Relaxed structures: Pnma BiF3(010) on Fm-3m SnTe(100)

2 cells of BiF3(010) on 3 of SnTe(100), with [001] along [011]; the film is strained by +2.6% and −0.9% in the plane and −0.3% along its normal. The learned potential PET-MAD placed the film on the substrate, for up to three pairs of terminations. DFT then relaxed up to 6 Å on each side of the interface, with the rest of the substrate held and the rest of the film rigid, and the same atoms of each slab alone.

The strained slab of Pnma BiF3(010) alone (24 Bi and 72 F atoms), relaxed in r2SCAN+rVV10:
96
Lattice="4.4811 0 0 0 13.4432 0 0 0 33.6" pbc="T T F"
F 3.917 1.714 6.604
F 0.623 5.076 6.603
F 3.918 8.437 6.595
F 0.617 11.792 6.595
F 1.422 0.673 7.935
Bi 0.696 3.189 7.87
F 3.118 4.04 7.925
Bi 3.851 6.554 7.88
F 1.433 7.401 7.944
Bi 0.695 9.913 7.873
F 3.118 10.757 7.934
Bi 3.842 13.272 7.876
F 3.89 1.756 9.211
F 0.652 5.108 9.211
F 3.898 8.476 9.217
F 0.651 11.836 9.214
F 1.608 2.924 10.134
F 2.935 6.287 10.132
F 1.614 9.646 10.134
F 2.928 13.009 10.135
F 0.798 7.258 11.446
F 0.802 0.537 11.455
Bi 3.096 1.497 11.457
F 3.746 3.903 11.456
Bi 1.444 4.854 11.453
Bi 3.095 8.218 11.456
F 3.75 10.623 11.457
Bi 1.447 11.578 11.456
F 1.627 2.906 12.764
F 2.916 6.274 12.769
F 1.627 9.627 12.764
F 2.916 12.996 12.769
F 3.887 1.761 13.706
F 0.67 5.111 13.704
F 3.887 8.483 13.706
F 0.67 11.832 13.704
F 1.507 0.776 15.026
Bi 0.883 3.128 15.023
F 3.054 4.13 15.024
Bi 3.678 6.49 15.018
F 1.507 7.498 15.026
Bi 0.883 9.849 15.023
F 3.054 10.852 15.024
Bi 3.678 13.212 15.018
F 3.88 1.759 16.333
F 0.684 5.117 16.327
F 3.88 8.481 16.333
F 0.684 11.839 16.327
F 1.638 2.91 17.271
F 2.925 6.277 17.27
F 1.638 9.631 17.271
F 2.925 12.999 17.27
F 0.797 0.524 18.575
Bi 3.116 1.54 18.579
F 3.739 3.893 18.568
Bi 1.427 4.896 18.577
F 0.797 7.246 18.575
Bi 3.116 8.261 18.579
F 3.739 10.614 18.568
Bi 1.427 11.617 18.577
F 1.627 2.906 19.888
F 2.916 6.274 19.893
F 1.627 9.627 19.888
F 2.916 12.996 19.893
F 3.887 1.761 20.829
F 0.67 5.111 20.828
F 3.887 8.483 20.829
F 0.67 11.832 20.828
F 1.501 0.765 22.152
Bi 0.855 3.15 22.156
F 3.06 4.133 22.154
Bi 3.684 6.51 22.152
F 1.501 7.486 22.152
Bi 0.855 9.872 22.156
F 3.06 10.855 22.154
Bi 3.684 13.232 22.152
F 3.859 1.746 23.459
F 0.699 5.103 23.464
F 3.859 8.467 23.459
F 0.699 11.825 23.464
F 1.657 2.92 24.405
F 2.897 6.286 24.403
F 1.657 9.641 24.405
F 2.897 13.008 24.403
F 0.866 0.635 25.705
F 3.691 3.997 25.705
F 0.866 7.356 25.705
F 3.691 10.719 25.705
Bi 2.96 1.447 25.756
Bi 1.59 4.808 25.753
Bi 2.96 8.169 25.756
Bi 1.59 11.529 25.753
F 1.695 2.959 27.041
F 2.855 6.319 27.041
F 1.695 9.68 27.041
F 2.855 13.041 27.041
